Relaxed point defects in GaSBr (Pca21)

Each is one defect in a periodic cell, named by the atoms that it adds and removes. Nearby atoms may have rearranged, and its site needn't be the most stable one. Unless it was free, the lattice is the bulk crystal's, which may come from another functional.

P in place of one S atom (Br16Ga16PS15, charge -1), relaxed in r2SCAN+rVV10:
48
Lattice="-6.3955 -8.0593 6.0555 6.3955 -8.0593 6.0555 -6.3955 8.0593 6.0555" pbc="T T T"
Br 0.363 -2.867 2.305
Ga -0.454 -0.819 2.987
Br -0.336 -5.145 5.303
S -3.654 0.953 5.349
S -3.675 -7.081 5.359
S 2.74 -7.113 5.371
Br -3.609 -2.916 5.357
S -0.454 -1.007 5.355
Ga 0.542 -7.101 6.076
Ga -2.626 -0.983 6.065
Ga -5.841 0.938 6.077
Ga -5.889 -7.025 6.18
Br 0.379 -10.951 8.34
Br 3.507 -5.156 8.339
Br -2.878 2.898 8.344
S 3.672 -9.081 8.403
S -2.755 -9.014 8.398
S 0.467 -7.084 8.392
Br -2.625 -5.177 8.402
Br -6.041 -2.962 8.373
Br 0.401 -2.914 8.372
S -2.722 -0.994 8.389
S -5.927 0.93 8.396
P -6.04 -6.822 8.46
Ga -3.839 -7.031 9.048
Ga -0.572 -9.017 9.087
Ga 2.668 -7.149 9.08
Ga -6.944 -1.005 9.111
Ga -0.53 -0.972 9.13
Ga -3.733 0.933 9.116
Br -0.372 -13.213 11.203
Br -3.574 -10.96 11.389
S -0.475 -9.043 11.412
S -3.664 -7.069 11.424
Br -0.341 -5.149 11.433
Br -9.946 -2.914 11.382
Br -3.588 -2.927 11.379
S -6.874 -0.978 11.427
S -0.462 -0.953 11.423
Br -6.812 -5.159 11.508
Ga -2.674 -8.997 12.124
Ga -5.847 -7.139 12.136
Ga -2.637 -1.001 12.153
Ga -9.081 -0.946 12.152
S -2.736 -9.046 14.447
S -5.922 -7.104 14.449
Br -2.802 -5.16 14.425
Ga -3.738 -7.101 15.178

P in place of one S atom (Br16Ga16PS15, charge +1), loosely relaxed in r2SCAN+rVV10:
48
Lattice="-6.3955 -8.0593 6.0555 6.3955 -8.0593 6.0555 -6.3955 8.0593 6.0555" pbc="T T T"
Br 0.349 -2.956 2.225
Ga -0.657 -1.131 3.126
S -3.741 -7.02 5.392
S 2.686 -7.038 5.388
Br -0.413 -5.073 5.396
Br -3.62 -2.912 5.374
S -0.518 -1.222 5.438
S -3.634 0.997 5.39
Ga 0.498 -7.026 6.117
Ga -5.852 0.98 6.089
Ga -5.943 -6.854 6.161
Ga -2.722 -0.972 6.152
Br 0.433 -11.024 8.312
Br 3.453 -5.148 8.281
S -2.695 -9.103 8.409
S 3.577 -9.076 8.414
S 0.433 -7.099 8.434
Br -2.815 -5.16 8.389
Br -5.986 -2.784 8.375
S -5.954 1.069 8.406
Br -2.777 2.94 8.35
Br 0.401 -2.776 8.479
S -2.772 -0.934 8.454
P -5.855 -7.241 8.578
Ga -0.489 -9.094 9.095
Ga 2.625 -7.108 9.129
Ga -0.577 -0.829 9.137
Ga -3.766 1.035 9.127
Ga -3.572 -7.151 9.182
Ga -6.945 -0.864 9.158
Br -6.564 -5.811 10.241
Br -0.413 -12.997 11.412
Br -3.631 -10.918 11.42
S -0.391 -9.072 11.432
Br -0.41 -5.172 11.352
Br -9.971 -2.896 11.393
Br -3.506 -2.902 11.362
S -3.531 -7.099 11.504
S -6.897 -0.91 11.457
S -0.492 -0.763 11.465
Ga -5.687 -7.479 12.083
Ga -9.107 -0.924 12.135
Ga -2.698 -0.922 12.149
Ga -2.549 -9.077 12.209
S -5.955 -6.974 14.303
S -2.743 -8.996 14.511
Br -2.802 -5.085 14.455
Ga -3.756 -7.019 15.166

P in place of one S atom (Br16Ga16PS15, atomic moments summing to 0.6 μB), loosely relaxed in r2SCAN+rVV10:
48
Lattice="-6.3955 -8.0593 6.0555 6.3955 -8.0593 6.0555 -6.3955 8.0593 6.0555" pbc="T T T"
Br 0.418 -2.848 2.273
Ga -0.604 -0.97 3.094
Br -0.378 -5.115 5.331
S 2.722 -7.081 5.368
S -3.705 -7.039 5.37
Br -3.632 -2.917 5.356
S -0.479 -1.106 5.412
S -3.648 0.96 5.361
Ga 0.528 -7.065 6.08
Ga -5.931 -6.958 6.086
Ga -2.674 -0.992 6.109
Ga -5.848 0.954 6.081
Br 0.35 -10.929 8.303
Br 3.729 -5.304 8.3
Br -2.822 2.886 8.311
S 3.596 -9.148 8.41
S -2.756 -8.981 8.41
P -5.929 -7.091 8.426
S 0.471 -7.047 8.404
Br -2.707 -5.095 8.41
Br -6.029 -2.89 8.363
Br 0.415 -2.874 8.408
S -2.748 -1.001 8.42
S -5.934 0.982 8.397
Ga -0.563 -8.991 9.099
Ga 2.659 -7.174 9.101
Ga -6.952 -0.946 9.13
Ga -0.551 -0.935 9.124
Ga -3.74 0.956 9.11
Ga -3.72 -7.001 9.158
Br -6.704 -5.36 11.108
Br -0.398 -13.107 11.246
Br -3.582 -10.975 11.41
S -0.437 -9.058 11.419
Br -0.364 -5.149 11.414
Br -9.958 -2.898 11.404
Br -3.581 -2.915 11.365
S -6.891 -0.943 11.441
S -0.486 -0.898 11.43
S -3.619 -7.095 11.487
Ga -5.815 -7.239 12.133
Ga -2.675 -0.976 12.148
Ga -9.099 -0.92 12.15
Ga -2.623 -9.048 12.153
S -5.949 -7.052 14.421
Br -2.812 -5.117 14.432
S -2.745 -9.021 14.472
Ga -3.747 -7.06 15.168
